Relaxed structures: Fm-3m TiN(100) on I-4 ZnIn2Se4(100)

8 cells of TiN(100) on 1 of ZnIn2Se4(100), with [011] along [010]; the film is strained by −3.5% and −4.7% in the plane and +1.5% along its normal. The learned potential PET-MAD placed the film on the substrate, for up to three pairs of terminations. DFT then relaxed up to 6 Å on each side of the interface, with the rest of the substrate held and the rest of the film rigid, and the same atoms of each slab alone.

The interface (16 In, 48 N, 32 Se, 48 Ti and 8 Zn atoms), relaxed in r2SCAN+rVV10:
152
Lattice="5.7044 0 0 0 11.5475 0 0 0 50.4" pbc="T T F"
Se 4.326 10.201 7.036
Se 1.536 7.035 7.085
In 0.022 8.534 8.401
Zn 2.514 6.176 8.994
In 3.219 11.057 9.084
Se 1.354 4.264 9.96
Se 4.468 1.53 10.082
Se 4.177 7.357 10.233
Se 1.326 9.952 10.331
Zn 0.011 0.024 11.617
In 2.836 2.9 11.601
In 5.69 5.774 11.604
Se 4.202 10.03 12.831
Se 1.624 7.292 12.953
Se 1.229 1.518 13.105
Se 4.354 4.256 13.226
In 2.852 0 14.455
Zn 2.852 5.774 14.455
In 0 8.661 14.455
Se 1.35 4.256 15.683
Se 4.476 1.518 15.805
Se 4.081 7.292 15.957
Se 1.502 10.03 16.078
Zn 0 0 17.307
In 2.852 2.887 17.307
In 0 5.774 17.307
Se 4.202 10.03 18.536
Se 1.624 7.292 18.657
Se 1.229 1.518 18.809
Se 4.354 4.256 18.93
In 2.852 0 20.159
Zn 2.852 5.774 20.159
In 0 8.661 20.159
Se 1.35 4.256 21.388
Se 4.476 1.518 21.509
Se 4.081 7.292 21.661
Se 1.502 10.03 21.783
Zn 0 0 23.011
In 2.852 2.887 23.011
In 0 5.774 23.011
Se 4.202 10.03 24.24
Se 1.624 7.292 24.361
Se 1.187 1.535 24.507
Se 4.316 4.304 24.638
In 2.759 11.465 25.781
In 5.624 8.553 25.858
Zn 2.879 5.839 25.975
Se 4.283 1.628 26.979
Se 1.202 4.586 27.218
Se 4.155 7.298 27.522
Se 1.421 9.986 27.481
Zn 0.115 0.318 28.154
In 2.695 3.019 28.554
In 0.486 6.327 29.259
Se 1.417 1.216 29.912
Se 4.363 4.305 29.977
Ti 3.963 4.04 32.427
Ti 1.108 1.149 32.498
N 2.543 2.6 32.536
N 2.525 5.478 32.544
Ti 1.098 6.927 32.522
N 2.533 8.369 32.466
N 5.379 8.369 32.491
N 5.38 11.247 32.476
Ti 3.958 1.15 32.649
N 5.384 2.586 32.593
Ti 1.104 4.03 32.643
N 5.386 5.481 32.576
Ti 3.951 6.915 32.634
Ti 1.107 9.81 32.643
N 2.539 11.241 32.564
Ti 3.96 9.805 32.663
N 1.106 6.915 34.637
N 3.959 1.148 34.669
N 1.109 1.154 34.653
Ti 2.537 2.597 34.691
Ti 5.383 2.594 34.714
N 1.107 4.035 34.669
N 3.957 4.034 34.662
Ti 2.534 5.474 34.696
Ti 5.379 5.472 34.693
N 3.957 6.92 34.66
Ti 2.526 8.355 34.691
Ti 5.391 8.354 34.699
N 1.106 9.806 34.661
N 3.96 9.808 34.666
Ti 2.525 11.259 34.718
Ti 5.396 11.264 34.688
Ti 1.107 1.151 36.806
Ti 3.959 1.15 36.784
Ti 1.106 4.035 36.782
Ti 3.96 4.036 36.825
Ti 1.106 6.92 36.795
Ti 3.959 6.917 36.781
N 2.533 8.364 36.847
Ti 1.107 9.808 36.785
Ti 3.959 9.807 36.784
N 5.385 11.252 36.849
N 2.533 2.592 36.855
N 5.385 2.593 36.862
N 2.533 5.477 36.854
N 5.385 5.477 36.855
N 5.385 8.363 36.85
N 2.533 11.252 36.859
N 1.108 1.147 38.971
N 3.96 1.147 38.971
Ti 2.533 2.592 38.999
Ti 5.385 2.592 38.999
N 1.108 4.034 38.971
N 3.96 4.034 38.971
Ti 2.533 5.479 38.999
Ti 5.385 5.479 38.999
N 1.108 6.921 38.971
N 3.96 6.921 38.971
Ti 2.533 8.366 38.999
Ti 5.385 8.366 38.999
N 1.108 9.808 38.971
N 3.96 9.808 38.971
Ti 2.533 11.252 38.999
Ti 5.385 11.252 38.999
Ti 1.105 1.147 41.109
Ti 3.957 1.147 41.109
N 2.532 2.59 41.128
N 5.384 2.59 41.128
Ti 1.105 4.033 41.109
Ti 3.957 4.033 41.109
N 2.532 5.477 41.128
N 5.384 5.477 41.128
Ti 1.105 6.92 41.109
Ti 3.957 6.92 41.109
N 2.532 8.364 41.128
N 5.384 8.364 41.128
Ti 1.105 9.807 41.109
Ti 3.957 9.807 41.109
N 2.532 11.251 41.128
N 5.384 11.251 41.128
Ti 2.533 2.59 43.149
Ti 5.385 2.59 43.149
Ti 2.533 5.477 43.149
Ti 5.385 5.477 43.149
Ti 2.533 8.364 43.149
Ti 5.385 8.364 43.149
Ti 2.533 11.251 43.149
Ti 5.385 11.251 43.149
N 1.107 1.148 43.379
N 3.959 1.148 43.379
N 1.107 4.035 43.379
N 3.959 4.035 43.379
N 1.107 6.922 43.379
N 3.959 6.922 43.379
N 1.107 9.809 43.379
N 3.959 9.809 43.379

The strained slab of Fm-3m TiN(100) alone (48 N and 48 Ti atoms), relaxed in r2SCAN+rVV10:
96
Lattice="5.7044 0 0 0 11.5475 0 0 0 24" pbc="T T F"
N 2.536 2.589 6.548
N 5.388 2.589 6.548
N 2.536 5.476 6.548
N 5.388 5.476 6.548
N 2.536 8.363 6.548
N 5.388 8.363 6.548
N 2.536 11.25 6.548
N 5.388 11.25 6.548
Ti 1.11 1.146 6.754
Ti 3.962 1.146 6.754
Ti 1.11 4.033 6.754
Ti 3.962 4.033 6.754
Ti 1.11 6.92 6.755
Ti 3.962 6.92 6.755
Ti 1.11 9.806 6.755
Ti 3.962 9.806 6.755
N 1.11 1.146 8.758
N 3.962 1.146 8.758
Ti 2.536 2.589 8.802
Ti 5.388 2.589 8.802
N 1.11 4.033 8.758
N 3.962 4.033 8.758
Ti 2.536 5.476 8.802
Ti 5.388 5.476 8.802
N 1.11 6.92 8.758
N 3.962 6.92 8.758
Ti 2.536 8.363 8.802
Ti 5.388 8.363 8.802
N 1.11 9.807 8.758
N 3.962 9.807 8.758
Ti 2.536 11.25 8.802
Ti 5.388 11.25 8.802
Ti 1.11 1.146 10.874
Ti 3.962 1.146 10.874
N 2.536 2.589 10.947
N 5.389 2.589 10.947
Ti 1.11 4.033 10.874
Ti 3.962 4.033 10.874
N 2.536 5.476 10.947
N 5.389 5.476 10.947
Ti 1.11 6.92 10.874
Ti 3.962 6.92 10.874
N 2.536 8.363 10.947
N 5.389 8.363 10.947
Ti 1.11 9.807 10.874
Ti 3.963 9.807 10.874
N 2.536 11.25 10.947
N 5.389 11.25 10.947
N 1.111 1.145 13.061
N 3.963 1.145 13.061
Ti 2.536 2.59 13.089
Ti 5.388 2.59 13.089
N 1.111 4.032 13.061
N 3.963 4.032 13.061
Ti 2.536 5.477 13.089
Ti 5.388 5.477 13.089
N 1.111 6.919 13.061
N 3.963 6.919 13.061
Ti 2.536 8.364 13.089
Ti 5.388 8.364 13.089
N 1.111 9.806 13.061
N 3.963 9.806 13.061
Ti 2.536 11.251 13.089
Ti 5.388 11.251 13.089
Ti 1.107 1.145 15.199
Ti 3.96 1.145 15.199
N 2.535 2.588 15.218
N 5.387 2.588 15.218
Ti 1.107 4.032 15.199
Ti 3.96 4.032 15.199
N 2.535 5.475 15.218
N 5.387 5.475 15.218
Ti 1.107 6.918 15.199
Ti 3.96 6.918 15.199
N 2.535 8.362 15.218
N 5.387 8.362 15.218
Ti 1.107 9.805 15.199
Ti 3.96 9.805 15.199
N 2.535 11.249 15.218
N 5.387 11.249 15.218
Ti 2.536 2.588 17.239
Ti 5.388 2.588 17.239
Ti 2.536 5.475 17.239
Ti 5.388 5.475 17.239
Ti 2.536 8.362 17.239
Ti 5.388 8.362 17.239
Ti 2.536 11.249 17.239
Ti 5.388 11.249 17.239
N 1.11 1.146 17.469
N 3.962 1.146 17.469
N 1.11 4.033 17.469
N 3.962 4.033 17.469
N 1.11 6.92 17.469
N 3.962 6.92 17.469
N 1.11 9.807 17.469
N 3.962 9.807 17.469
